Relaxed structures: Si/Si0.84375Ge0.15625 on Si0.25Ge0.75(001)

Each layer is strained to the substrate's lattice, and an alloy is one quasirandom cell.

A superlattice of the two layers (Ge8Si88), relaxed in r2SCAN:
96
Lattice="7.9139 0 0 0 7.9139 0 0 0 31.9926" pbc="T T T"
Si 0.006 0.022 0.689
Si 0 3.933 0.69
Si 3.957 3.958 0.655
Si 3.951 7.912 0.664
Si 1.983 0.002 2.005
Si 5.931 0.002 1.995
Si 1.985 3.954 1.997
Si 5.929 3.954 1.996
Si 1.986 1.98 3.328
Si 5.929 1.978 3.325
Si 1.98 5.933 3.323
Si 5.934 5.935 3.319
Si -0.001 1.979 4.645
Si -0.001 5.934 4.646
Si 3.958 5.935 4.649
Si 3.958 1.979 4.657
Si 0 0 5.972
Si -0.001 3.957 5.974
Si 3.958 3.959 5.978
Si 3.957 7.912 5.976
Si 1.978 0 7.3
Si 5.936 0 7.3
Si 1.978 3.958 7.301
Si 5.936 3.958 7.301
Si 1.979 1.978 8.626
Si 5.935 1.978 8.625
Si 1.978 5.936 8.627
Si 5.935 5.936 8.625
Si 7.913 1.977 9.95
Si 7.913 5.937 9.949
Si 3.958 1.979 9.953
Si 3.958 5.935 9.953
Si 3.959 0 11.279
Si 7.911 0 11.277
Si -0.001 3.958 11.269
Si 3.957 3.957 11.281
Si 1.977 0 12.598
Si 5.937 0 12.61
Si 1.971 3.958 12.599
Si 5.942 3.958 12.601
Si 1.972 1.977 13.921
Si 5.942 1.984 13.932
Si 1.974 5.937 13.924
Si 5.94 5.931 13.934
Si 3.952 2.001 15.232
Si 3.952 5.915 15.242
Si 0.005 1.976 15.267
Si 0.005 5.939 15.266
Ge 3.956 0.006 16.593
Si 0.026 3.958 16.583
Si 3.93 3.953 16.57
Si 0.001 7.913 16.606
Si 1.982 3.954 17.929
Ge 5.93 3.954 17.927
Si 1.959 0.003 17.95
Si 5.955 0.003 17.951
Si 1.976 1.981 19.272
Si 5.938 1.957 19.292
Si 2.001 5.933 19.256
Si 5.914 5.956 19.276
Si 0.003 1.978 20.61
Si 3.954 1.975 20.604
Ge 0.004 5.936 20.617
Si 3.954 5.94 20.612
Si 3.954 0.007 21.943
Si 3.958 3.951 21.936
Si 0.003 0.03 21.963
Si 0 3.927 21.956
Si 1.982 0.012 23.276
Si 5.932 0.012 23.278
Si 1.978 3.945 23.27
Si 5.936 3.946 23.271
Si 1.979 1.979 24.618
Si 5.935 1.983 24.624
Si 1.974 5.936 24.569
Si 5.94 5.932 24.575
Si 3.953 1.999 25.936
Ge 3.953 5.912 25.932
Si 0.004 1.976 25.959
Ge 0.004 5.939 25.956
Si 0.001 0.026 27.323
Ge 3.957 0.03 27.319
Si 0.024 3.931 27.301
Si 3.932 3.926 27.295
Si 1.981 3.944 28.644
Ge 5.932 3.943 28.647
Si 1.956 0.011 28.668
Si 5.958 0.011 28.67
Si 1.974 1.981 30
Si 5.94 1.956 30.024
Si 1.998 5.931 29.961
Si 5.916 5.955 29.984
Si 0.005 1.979 31.342
Si 3.953 1.973 31.33
Ge 0.005 5.933 31.329
Si 3.953 5.94 31.315
